Relaxed crystal structures

H6Si2O (I41md), relaxed in PBE:
{"group": "I4_1md", "cell": {"a": 12.253, "c": 4.834}, "sites": [["O", "4a", 0, 0, 0.5], ["Si", "8b", 0, 0.1274, 0.3885], ["H", "8b", 0, 0.1999, 0.636], ["H", "16c", 0.0994, 0.1489, 0.2177]]}

H3B7O9 (C2), relaxed in PBE:
{"group": "I2", "cell": {"a": 9.51, "b": 11.902, "c": 8.821, "beta": 89.79}, "sites": [["B", "2a", 0, 0, 0], ["B", "4c", 0.2408, 0.9769, 0.894], ["B", "4c", 0.1537, 0.1272, 0.7221], ["B", "4c", 0.1061, 0.3052, 0.5866], ["O", "4c", 0.1174, 0.9403, 0.9607], ["O", "4c", 0.2511, 0.0743, 0.8109], ["O", "4c", 0.1818, 0.2362, 0.6826], ["O", "2b", 0, 0.2606, 0.5], ["O", "4c", 0.3614, 0.9168, 0.9179], ["H", "2a", 0, 0.1013, 0], ["H", "4c", 0.05, 0.0791, 0.6795]]}

H3BO3 (P6/m), relaxed in PBE:
{"group": "P6/m", "cell": {"a": 7.021, "c": 4.331}, "sites": [["B", "2c", "1/3", "2/3", 0], ["O", "6j", 0.5592, 0.7653, 0], ["H", "6j", 0.6378, 0.9295, 0]]}
